Relaxed structures from a DFT study of interstitial O near the interface of orthorhombic HfO2(100) on amorphous SiO2

They can include metastable forms and reference structures, such as a clean host or a free molecule. Learned potentials proposed many of the starting structures, and made any amorphous part.

A periodic cell (Hf50O175Si37, charge +1, net moment 1 μB), relaxed in r2SCAN:
262
Lattice="11.2608 0 0 0.0512 11.2991 0 0 0 25.829" pbc="T T T"
O 11.148 10.227 0.014
O 6.71 1.091 0.123
O 2.819 6.014 0.058
O 4.718 7.769 0.206
O 9.268 1.924 0.312
O 0.325 6.758 0.288
O 7.138 8.833 0.289
O 4.839 4.202 0.427
O 2.437 10.868 0.365
Hf 9.051 4.127 0.947
Hf 2.404 1.849 0.965
Hf 1.044 4.945 0.966
Hf 4.577 5.962 1.238
Hf 11.26 8.574 1.166
Hf 5.858 2.824 1.335
Hf 6.826 10.731 1.261
Hf 10.431 0.614 1.424
Hf 8.179 7.397 1.39
Hf 3.625 9.504 1.354
O 8.766 10.693 1.72
O 4.229 1.587 1.796
O 10.848 3.694 1.844
O 6.504 6.221 1.843
O 1.923 8.417 1.76
O 7.661 3.333 2.402
O 2.002 3.398 2.436
O 0.962 1.081 2.452
O 9.897 7.905 2.533
O 5.366 10.085 2.467
O 3.2 5.576 2.594
O 8.825 5.607 2.559
O 6.485 1.039 2.7
O 4.165 7.904 2.705
O 11.01 10.186 2.651
O 0.711 6.129 2.91
O 5.288 3.962 3.045
O 7.494 8.612 3.011
O 3.047 10.676 3.026
O 9.772 1.609 3.104
Hf 0.257 2.842 3.617
Hf 7.015 5.097 3.63
Hf 2.409 7.286 3.608
Hf 4.666 0.567 3.664
Hf 9.248 9.655 3.702
Hf 7.935 1.821 4.004
Hf 3.416 4.064 3.99
Hf 10.248 6.285 3.999
Hf 5.666 8.547 4.012
Hf 1.247 10.848 3.989
O 3.47 1.969 4.449
O 10.288 4.221 4.493
O 5.8 6.487 4.482
O 1.251 8.745 4.45
O 8.056 11.05 4.504
O 0.497 1.286 5.012
O 7.263 3.56 5.032
O 9.525 8.075 5.034
O 5.038 10.319 5.032
O 2.735 5.805 5.072
O 1.661 3.537 5.197
O 8.431 5.803 5.19
O 10.689 10.331 5.225
O 6.122 1.296 5.259
O 3.929 8.042 5.264
O 9.116 2.01 5.737
O 4.631 4.239 5.708
O 0.175 6.507 5.693
O 6.919 8.785 5.703
O 2.45 11.035 5.704
Hf 0.068 8.589 6.25
Hf 2.286 1.795 6.269
Hf 9.057 4.067 6.275
Hf 4.547 6.312 6.277
Hf 6.823 10.859 6.274
Hf 10.318 0.617 6.595
Hf 5.818 2.869 6.643
Hf 1.337 5.105 6.636
Hf 8.083 7.382 6.593
Hf 3.633 9.632 6.61
O 10.89 3.939 7.133
O 6.389 6.184 7.098
O 1.901 8.508 7.11
O 8.642 10.755 7.137
O 4.103 1.71 7.173
O 0.835 1.102 7.568
O 9.87 7.904 7.613
O 5.4 10.179 7.641
O 7.602 3.403 7.671
O 3.126 5.621 7.662
O 8.734 5.646 7.818
O 4.255 7.921 7.844
O 10.991 10.151 7.788
O 6.5 1.126 7.888
O 1.971 3.35 7.891
O 0.751 6.22 8.323
O 7.5 8.492 8.329
O 9.745 1.707 8.365
O 5.221 3.922 8.389
O 3.065 10.753 8.368
Hf 4.733 0.606 8.927
Hf 0.173 2.851 8.924
Hf 6.911 5.167 8.891
Hf 2.486 7.39 8.863
Hf 9.186 9.67 8.859
Hf 1.213 10.755 9.13
Hf 10.164 6.374 9.169
Hf 7.921 1.871 9.289
Hf 3.384 4.026 9.31
Hf 5.677 8.641 9.28
O 1.183 8.7 9.639
O 5.683 6.553 9.677
O 10.276 4.316 9.767
O 8.21 11.162 9.903
O 3.556 1.942 10.007
O 0.634 1.196 10.077
O 2.691 5.809 10.221
O 9.536 8.109 10.221
O 5.116 10.394 10.234
O 7.261 3.63 10.322
O 10.657 10.318 10.332
O 8.364 5.903 10.397
O 6.148 1.371 10.512
O 3.853 8.146 10.507
O 1.592 3.509 10.576
O 9.191 2.159 11.01
O 4.605 4.313 10.973
O 11.235 6.512 11.006
O 6.958 8.865 10.954
O 2.233 10.784 11.094
Hf 4.438 6.377 11.423
Hf 0.104 8.606 11.426
Hf 2.161 1.516 11.488
Hf 9.004 4.214 11.456
Hf 6.696 10.866 11.644
Hf 9.96 0.386 11.655
Hf 1.229 5.238 11.82
Hf 8.185 7.477 11.844
Hf 5.753 2.912 11.911
O 6.332 6.307 12.182
O 1.8 8.18 12.275
Hf 3.325 9.454 12.299
O 10.816 3.956 12.456
O 8.429 11.042 12.543
O 0.28 1.449 12.605
O 7.496 3.451 12.793
O 3.003 5.778 12.79
O 3.449 0.937 12.934
O 9.86 8.081 12.89
O 10.938 10.229 12.912
O 6.043 1.198 13.032
O 8.661 5.663 13.032
O 5.163 10.293 13.072
O 1.911 3.244 13.209
O 4.582 7.713 13.153
Si 0.293 2.861 13.375
O 4.537 3.378 13.483
O 7.268 8.244 13.512
Si 6.067 7.208 13.577
Si 4.779 0.461 13.755
O 0.802 5.798 13.75
Si 10.306 9.197 14.015
O 7.604 3.617 14.227
O 2.698 9.824 14.163
Si 3.188 3.482 14.325
Si 2.282 6.088 14.29
Si 7.876 5.267 14.413
O 6.467 6.075 14.7
O 11.032 2.734 14.846
O 0.318 8.66 14.831
O 2.923 4.855 15.123
O 9.189 9.552 15.13
O 2.549 7.396 15.174
Si 1.888 8.88 15.177
O 4.806 0.677 15.376
O 2.917 2.342 15.443
O 8.799 5.356 15.698
O 0.544 0.363 15.951
Si 11.121 1.802 16.16
Si 4.175 1.858 16.335
O 5.129 3.184 16.498
O 9.58 1.56 16.582
Si 9.251 9.079 16.695
O 1.825 9.496 16.694
O 9.715 7.533 16.78
Si 9.58 5.95 16.967
Si 0.676 10.541 17.141
O 10.947 5.109 17.156
O 0.66 2.669 17.258
O 7.585 3.145 17.254
O 7.798 9.271 17.438
O 10.45 9.919 17.394
Si 6.122 3.639 17.699
Si 8.752 2.199 17.808
O 3.756 1.446 17.855
Si 11.169 3.811 18.115
O 6.229 5.214 18.108
O 8.808 5.632 18.334
O 1.046 11.293 18.531
O 8.064 1.003 18.635
O 9.805 3.098 18.664
Si 7.079 8.991 18.891
O 5.628 2.839 19.019
Si 7.402 5.872 19.051
O 5.458 9.121 19.155
Si 4.326 1.927 19.315
O 0.836 4.232 19.34
O 7.318 7.454 19.271
O 1.31 6.881 19.655
Si 8.462 0.154 19.944
O 7.78 10.016 19.934
Si 0.377 10.936 19.96
O 10.091 11.289 20.002
O 4.792 0.624 20.128
O 0.54 9.35 20.145
Si 1.178 5.415 20.34
O 3.351 2.73 20.359
O 3.083 8.73 20.407
O 7.471 5.153 20.487
Si 1.561 8.2 20.571
Si 4.692 8.826 20.57
O 2.594 5.127 21.041
O 1.02 0.478 21.136
O 8.041 1.019 21.221
O 5.082 4.453 21.219
O 5.225 7.475 21.302
Si 3.589 3.94 21.443
O 0.048 5.509 21.51
Si 4.73 0.231 21.698
Si 6.58 4.682 21.734
O 5.055 9.951 21.682
O 1.131 7.818 22.108
O 7.204 3.322 22.314
O 3.306 0.514 22.353
Si 7.276 1.722 22.415
Si 1.729 0.694 22.545
O 5.807 1.072 22.558
Si 0.377 6.504 22.739
Si 5.438 7.062 22.848
O 6.491 5.835 22.883
O 3.444 3.65 23.045
O 1.414 2.158 23.166
O 4.013 6.651 23.505
O 10.327 6.735 23.641
O 1.29 10.888 23.646
O 1.522 5.874 23.703
O 8.142 1.438 23.762
O 6.022 8.284 23.757
Si 2.547 2.85 24.136
Si 2.7 6.7 24.43
O 2.276 8.264 24.839
O 3.337 1.736 24.982
Si 7.912 1.94 25.25
Si 10.119 6.432 25.235
Si 1.139 11.07 25.226
Si 5.747 8.743 25.262
O 1.894 3.572 25.506
O 10.611 4.775 25.502
O 7.398 3.435 25.606
O 5.137 10.186 25.698
O 0.596 1.237 25.759
O 8.576 5.897 25.79
O 9.629 7.99 25.822

A periodic cell (Hf50O175Si37, charge -1, net moment 1 μB), relaxed in r2SCAN:
262
Lattice="11.2608 0 0 0.0512 11.2991 0 0 0 25.829" pbc="T T T"
O 9.632 7.978 -0.002
O 11.164 10.215 0.012
O 6.702 1.077 0.114
O 2.863 6.028 0.134
O 4.92 7.649 0.213
O 9.268 1.907 0.301
O 0.335 6.769 0.307
O 7.224 8.851 0.272
O 4.847 4.146 0.386
O 2.442 10.929 0.404
Hf 9.069 4.115 0.936
Hf 2.389 1.835 0.955
Hf 1.085 4.968 0.965
Hf 3.537 9.31 1.118
Hf 11.242 8.574 1.178
Hf 6.796 10.699 1.25
Hf 5.858 2.791 1.324
Hf 4.599 5.87 1.273
Hf 10.419 0.6 1.422
Hf 8.182 7.374 1.39
O 8.748 10.693 1.727
O 4.214 1.588 1.778
O 10.861 3.681 1.821
O 6.542 6.173 1.842
O 1.841 8.413 1.886
O 0.94 1.068 2.438
O 7.654 3.308 2.381
O 1.999 3.372 2.429
O 5.317 10.034 2.397
O 8.845 5.575 2.548
O 9.883 7.887 2.538
O 3.172 5.545 2.618
O 4.139 7.856 2.638
O 6.453 1.005 2.691
O 10.983 10.177 2.657
O 0.7 6.093 2.924
O 5.266 3.992 2.993
O 7.473 8.597 2.991
O 3.015 10.646 3.009
O 9.756 1.605 3.09
Hf 4.598 0.5 3.603
Hf 0.246 2.82 3.6
Hf 7.016 5.08 3.616
Hf 2.402 7.279 3.607
Hf 9.229 9.636 3.702
Hf 7.909 1.79 3.987
Hf 3.397 4.04 3.992
Hf 10.246 6.26 3.999
Hf 5.624 8.533 3.956
Hf 1.254 10.808 3.969
O 3.464 1.94 4.439
O 5.773 6.469 4.446
O 10.276 4.197 4.48
O 1.225 8.719 4.485
O 8.041 11.027 4.496
O 0.489 1.256 4.997
O 7.244 3.527 4.995
O 9.505 8.05 5.031
O 5.021 10.288 5.006
O 2.71 5.778 5.084
O 1.646 3.51 5.19
O 8.411 5.778 5.173
O 3.9 8.022 5.228
O 10.659 10.304 5.229
O 6.115 1.262 5.254
O 9.108 1.982 5.714
O 4.627 4.222 5.683
O 0.148 6.479 5.702
O 6.894 8.759 5.67
O 2.438 11.012 5.701
Hf 2.267 1.768 6.259
Hf 9.042 4.038 6.254
Hf 4.526 6.294 6.255
Hf 0.045 8.567 6.254
Hf 6.802 10.829 6.254
Hf 10.306 0.594 6.582
Hf 5.799 2.834 6.614
Hf 1.323 5.081 6.637
Hf 8.06 7.364 6.574
Hf 3.615 9.608 6.601
O 10.872 3.912 7.119
O 6.369 6.168 7.062
O 1.885 8.487 7.111
O 8.621 10.735 7.129
O 4.08 1.683 7.165
O 0.824 1.072 7.563
O 7.576 3.372 7.603
O 9.841 7.878 7.611
O 5.378 10.157 7.627
O 3.114 5.602 7.655
O 8.711 5.618 7.798
O 4.235 7.9 7.825
O 10.971 10.129 7.793
O 6.476 1.1 7.878
O 1.949 3.333 7.888
O 9.733 1.686 8.345
O 0.731 6.205 8.317
O 7.474 8.472 8.31
O 5.194 3.9 8.354
O 3.046 10.725 8.363
Hf 4.718 0.588 8.926
Hf 0.143 2.842 8.925
Hf 6.893 5.14 8.86
Hf 2.466 7.367 8.854
Hf 9.164 9.643 8.854
Hf 1.196 10.743 9.129
Hf 10.135 6.328 9.173
Hf 7.905 1.839 9.261
Hf 3.381 3.998 9.306
Hf 5.66 8.616 9.273
O 5.657 6.531 9.648
O 1.177 8.69 9.641
O 10.265 4.298 9.752
O 8.178 11.12 9.891
O 3.522 1.91 9.985
O 0.61 1.18 10.084
O 7.268 3.594 10.178
O 2.673 5.782 10.209
O 9.514 8.085 10.216
O 5.085 10.368 10.227
O 10.637 10.302 10.339
O 8.333 5.876 10.391
O 6.14 1.346 10.51
O 3.831 8.118 10.504
O 1.583 3.486 10.576
O 6.933 8.841 10.939
O 9.171 2.113 10.992
O 4.609 4.295 10.957
O 11.236 6.514 10.985
O 2.219 10.77 11.097
Hf 4.43 6.341 11.411
Hf 0.082 8.592 11.419
Hf 2.143 1.511 11.484
Hf 8.891 4.163 11.503
Hf 6.678 10.851 11.627
Hf 9.943 0.37 11.667
Hf 1.198 5.22 11.799
Hf 8.167 7.444 11.84
Hf 5.793 2.91 11.955
O 6.318 6.303 12.148
O 1.771 8.173 12.287
Hf 3.31 9.423 12.279
O 10.788 3.948 12.42
O 8.41 11.004 12.537
O 0.251 1.442 12.631
O 7.434 3.499 12.702
O 2.972 5.768 12.773
O 3.423 0.936 12.938
O 9.848 8.057 12.882
O 10.912 10.21 12.942
O 6.032 1.157 13.036
O 8.656 5.673 13.026
O 5.125 10.27 13.061
O 1.893 3.24 13.195
O 4.566 7.67 13.158
Si 0.267 2.877 13.358
O 4.521 3.372 13.497
O 7.243 8.218 13.503
Si 6.058 7.16 13.569
Si 4.753 0.441 13.742
O 0.776 5.798 13.733
Si 10.281 9.152 14.021
O 2.678 9.814 14.152
Si 3.167 3.486 14.313
Si 2.256 6.094 14.27
Si 7.951 5.292 14.469
O 6.456 6.011 14.665
O 7.952 3.695 14.785
O 11.06 2.834 14.853
O 0.294 8.635 14.851
O 2.892 4.861 15.11
O 2.516 7.394 15.18
Si 1.862 8.885 15.171
O 9.168 9.446 15.164
O 4.773 0.658 15.369
O 2.906 2.36 15.45
O 8.894 5.913 15.623
O 0.601 0.485 15.921
Si 11.157 1.91 16.163
Si 4.165 1.852 16.323
O 5.148 3.153 16.502
O 9.624 1.645 16.6
O 1.788 9.556 16.674
Si 9.286 9.143 16.764
Si 9.622 6.109 17.022
O 9.885 7.69 17.145
Si 0.688 10.66 17.104
O 10.932 5.174 17.201
O 0.682 2.773 17.276
O 10.423 10.14 17.348
O 7.603 3.178 17.357
O 7.802 9.315 17.462
Si 6.109 3.627 17.716
O 3.736 1.438 17.844
Si 8.79 2.232 17.844
O 6.168 5.206 18.134
Si 11.171 3.881 18.16
O 8.746 5.621 18.274
O 1.004 0.13 18.491
O 8.128 0.994 18.636
O 9.833 3.127 18.719
Si 7.093 9.004 18.909
O 5.608 2.807 19.022
Si 7.37 5.872 19.035
O 5.477 9.145 19.192
Si 4.297 1.908 19.309
O 7.307 7.456 19.257
O 0.819 4.29 19.405
O 1.354 6.905 19.675
O 0.605 9.388 19.932
Si 0.423 10.981 19.91
O 10.084 0.003 20.049
Si 8.506 0.15 19.953
O 7.826 10.01 19.953
O 4.746 0.597 20.122
O 3.33 2.719 20.358
Si 1.247 5.457 20.395
O 3.104 8.772 20.442
O 7.474 5.167 20.476
Si 1.564 8.266 20.531
Si 4.714 8.839 20.61
O 2.706 5.164 20.993
O 1.093 0.437 21.122
O 8.062 1.014 21.22
O 5.135 4.347 21.232
O 5.227 7.475 21.326
Si 3.615 3.926 21.44
O 0.208 5.556 21.637
Si 4.741 0.241 21.705
Si 6.616 4.669 21.738
O 5.106 9.967 21.71
O 1.005 8.008 22.04
O 7.307 3.336 22.311
O 3.332 0.507 22.389
Si 7.308 1.735 22.41
O 5.812 1.139 22.512
Si 1.751 0.684 22.555
Si 0.433 6.675 22.792
O 6.485 5.811 22.88
Si 5.458 7.065 22.881
O 3.413 3.676 23.035
O 1.417 2.157 23.14
O 4.063 6.745 23.61
O 10.332 6.779 23.647
O 1.289 10.891 23.647
O 6.161 8.268 23.729
O 8.14 1.405 23.762
O 1.601 6.279 23.814
Si 2.534 2.86 24.13
Si 2.807 6.995 24.638
O 3.326 1.74 24.961
Si 7.91 1.921 25.249
Si 10.136 6.432 25.237
O 2.633 8.516 25.152
Si 5.848 8.696 25.237
Si 1.156 11.063 25.232
O 1.879 3.583 25.483
O 10.634 4.787 25.489
O 7.41 3.421 25.584
O 5.177 10.119 25.624
O 0.58 1.231 25.74
O 8.589 5.884 25.777

A periodic cell (Hf50O175Si37), relaxed in r2SCAN:
262
Lattice="11.2608 0 0 0.0512 11.2991 0 0 0 25.829" pbc="T T T"
O 9.63 7.984 0
O 11.164 10.229 0.013
O 6.704 1.081 0.121
O 2.858 6.033 0.152
O 4.916 7.658 0.212
O 9.269 1.911 0.304
O 0.325 6.766 0.32
O 7.222 8.85 0.274
O 4.846 4.145 0.411
O 2.444 10.934 0.405
Hf 2.401 1.843 0.945
Hf 9.069 4.116 0.94
Hf 1.08 4.96 0.946
Hf 3.537 9.313 1.11
Hf 11.248 8.582 1.171
Hf 6.802 10.701 1.247
Hf 5.869 2.792 1.336
Hf 4.605 5.883 1.27
Hf 10.426 0.608 1.422
Hf 8.188 7.381 1.395
O 8.754 10.695 1.734
O 4.222 1.587 1.779
O 10.862 3.684 1.828
O 6.543 6.18 1.86
O 1.842 8.417 1.895
O 0.948 1.081 2.442
O 7.667 3.314 2.4
O 2.011 3.387 2.426
O 5.326 10.043 2.4
O 9.894 7.894 2.541
O 3.213 5.556 2.647
O 8.851 5.582 2.56
O 4.146 7.87 2.641
O 6.465 1.01 2.701
O 10.995 10.184 2.658
O 0.717 6.09 2.938
O 5.287 3.97 3.027
O 7.482 8.603 3.001
O 3.022 10.653 3.014
O 9.764 1.608 3.103
Hf 4.604 0.505 3.597
Hf 0.258 2.83 3.597
Hf 7.024 5.084 3.625
Hf 2.41 7.283 3.603
Hf 9.238 9.646 3.697
Hf 7.917 1.799 3.995
Hf 3.413 4.043 3.998
Hf 10.258 6.267 3.997
Hf 5.631 8.541 3.954
Hf 1.261 10.82 3.963
O 3.469 1.941 4.445
O 10.285 4.203 4.497
O 5.787 6.474 4.467
O 1.239 8.729 4.493
O 8.052 11.037 4.506
O 0.499 1.267 5.003
O 7.258 3.539 5.03
O 9.517 8.059 5.035
O 5.033 10.297 5.008
O 2.724 5.786 5.101
O 1.657 3.519 5.197
O 8.422 5.788 5.187
O 3.912 8.03 5.233
O 10.666 10.317 5.23
O 6.126 1.276 5.271
O 9.112 1.996 5.735
O 4.636 4.224 5.709
O 0.156 6.488 5.714
O 6.902 8.766 5.681
O 2.444 11.02 5.709
Hf 0.06 8.58 6.244
Hf 2.282 1.774 6.252
Hf 9.057 4.051 6.262
Hf 4.542 6.301 6.254
Hf 6.814 10.837 6.252
Hf 10.316 0.605 6.577
Hf 5.821 2.844 6.629
Hf 1.339 5.092 6.632
Hf 8.072 7.375 6.572
Hf 3.627 9.616 6.591
O 10.885 3.924 7.135
O 6.382 6.172 7.092
O 1.899 8.495 7.118
O 8.631 10.748 7.136
O 4.095 1.701 7.172
O 0.828 1.093 7.569
O 9.853 7.897 7.616
O 5.385 10.171 7.628
O 7.599 3.389 7.669
O 3.131 5.608 7.671
O 8.729 5.635 7.812
O 4.254 7.909 7.831
O 10.986 10.142 7.788
O 6.492 1.114 7.897
O 1.966 3.34 7.891
O 0.75 6.212 8.329
O 7.488 8.491 8.32
O 9.739 1.694 8.367
O 5.221 3.907 8.393
O 3.058 10.739 8.366
Hf 9.177 9.667 8.846
Hf 4.722 0.599 8.915
Hf 0.166 2.841 8.914
Hf 6.905 5.157 8.875
Hf 2.482 7.383 8.851
Hf 1.206 10.752 9.121
Hf 10.156 6.37 9.155
Hf 7.913 1.864 9.279
Hf 3.383 4.022 9.294
Hf 5.67 8.635 9.264
O 1.185 8.697 9.642
O 5.68 6.546 9.674
O 10.272 4.31 9.762
O 8.201 11.157 9.905
O 3.545 1.933 9.997
O 0.624 1.189 10.084
O 2.691 5.804 10.222
O 9.53 8.105 10.216
O 5.115 10.386 10.225
O 7.258 3.626 10.325
O 10.65 10.314 10.33
O 8.359 5.899 10.389
O 6.14 1.369 10.517
O 3.85 8.14 10.505
O 1.587 3.506 10.573
O 6.952 8.86 10.947
O 9.187 2.157 11.011
O 4.598 4.302 10.975
O 11.23 6.51 10.999
O 2.237 10.785 11.096
Hf 9.005 4.211 11.446
Hf 4.441 6.368 11.416
Hf 0.098 8.603 11.416
Hf 2.158 1.522 11.479
Hf 6.696 10.865 11.632
Hf 9.962 0.388 11.651
Hf 1.23 5.24 11.807
Hf 8.182 7.475 11.828
Hf 5.761 2.914 11.911
O 6.334 6.296 12.182
O 1.791 8.18 12.278
Hf 3.321 9.444 12.279
O 10.818 3.96 12.448
O 8.429 11.04 12.538
O 0.276 1.455 12.62
O 7.505 3.452 12.801
O 3 5.785 12.786
O 3.453 0.968 12.928
O 9.854 8.08 12.883
O 10.934 10.23 12.91
O 6.049 1.198 13.035
O 8.67 5.667 13.022
O 5.148 10.299 13.059
O 1.918 3.256 13.2
O 4.586 7.706 13.153
Si 0.3 2.875 13.373
O 4.553 3.395 13.493
O 7.267 8.245 13.501
Si 6.071 7.203 13.572
Si 4.775 0.468 13.743
O 0.799 5.806 13.743
Si 10.296 9.196 14.006
O 2.693 9.833 14.147
O 7.625 3.625 14.234
Si 3.194 3.497 14.318
Si 2.278 6.102 14.282
Si 7.898 5.276 14.41
O 6.486 6.08 14.702
O 0.307 8.669 14.831
O 11.062 2.793 14.857
O 2.922 4.87 15.118
O 9.173 9.537 15.123
O 2.537 7.41 15.171
Si 1.879 8.897 15.164
O 4.798 0.681 15.367
O 2.916 2.359 15.438
O 8.835 5.386 15.686
O 0.552 0.415 15.927
Si 11.14 1.855 16.167
Si 4.171 1.863 16.326
O 5.128 3.186 16.498
O 9.596 1.604 16.575
Si 9.248 9.092 16.694
O 1.813 9.534 16.676
O 9.729 7.553 16.817
Si 9.587 5.968 16.979
Si 0.669 10.589 17.115
O 10.954 5.134 17.202
O 0.665 2.711 17.286
O 7.586 3.157 17.255
O 7.793 9.272 17.441
O 10.439 9.969 17.361
Si 6.118 3.634 17.704
O 3.751 1.439 17.842
Si 8.756 2.214 17.808
O 6.213 5.205 18.131
Si 11.164 3.835 18.163
O 8.786 5.628 18.322
O 0.972 0.077 18.489
O 8.077 1.001 18.618
O 9.796 3.108 18.683
Si 7.077 8.988 18.898
O 5.633 2.807 19.008
Si 7.394 5.869 19.063
O 5.458 9.105 19.169
Si 4.321 1.909 19.306
O 7.324 7.451 19.277
O 0.787 4.243 19.424
O 1.291 6.875 19.672
Si 8.468 0.157 19.935
O 7.785 10.02 19.928
Si 0.386 10.958 19.918
O 0.564 9.366 19.974
O 10.097 11.296 20.003
O 4.78 0.601 20.115
O 3.345 2.719 20.341
Si 1.212 5.427 20.4
O 3.078 8.726 20.399
O 7.484 5.156 20.5
Si 1.538 8.233 20.529
Si 4.686 8.806 20.587
O 2.683 5.154 20.978
O 1.04 0.438 21.124
O 8.047 1.022 21.209
O 5.124 4.372 21.206
O 5.207 7.455 21.322
Si 3.61 3.929 21.424
Si 4.731 0.222 21.692
Si 6.598 4.665 21.748
O 0.193 5.521 21.658
O 5.058 9.942 21.685
O 1.021 7.968 22.051
O 3.312 0.515 22.345
O 7.254 3.318 22.325
Si 7.288 1.717 22.414
Si 1.734 0.686 22.541
O 5.809 1.085 22.529
Si 0.429 6.646 22.804
O 6.465 5.804 22.892
Si 5.442 7.062 22.881
O 3.418 3.671 23.02
O 1.411 2.16 23.132
O 4.048 6.749 23.617
O 1.292 10.896 23.646
O 10.326 6.774 23.653
O 6.149 8.27 23.723
O 8.137 1.405 23.762
O 1.589 6.253 23.84
Si 2.536 2.86 24.114
Si 2.794 6.991 24.646
O 3.326 1.742 24.951
Si 7.911 1.924 25.249
Si 10.13 6.435 25.241
O 2.614 8.512 25.163
Si 5.848 8.7 25.231
Si 1.158 11.072 25.229
O 1.884 3.587 25.471
O 10.629 4.784 25.489
O 7.411 3.423 25.597
O 5.179 10.123 25.625
O 0.586 1.24 25.744
O 8.587 5.888 25.79
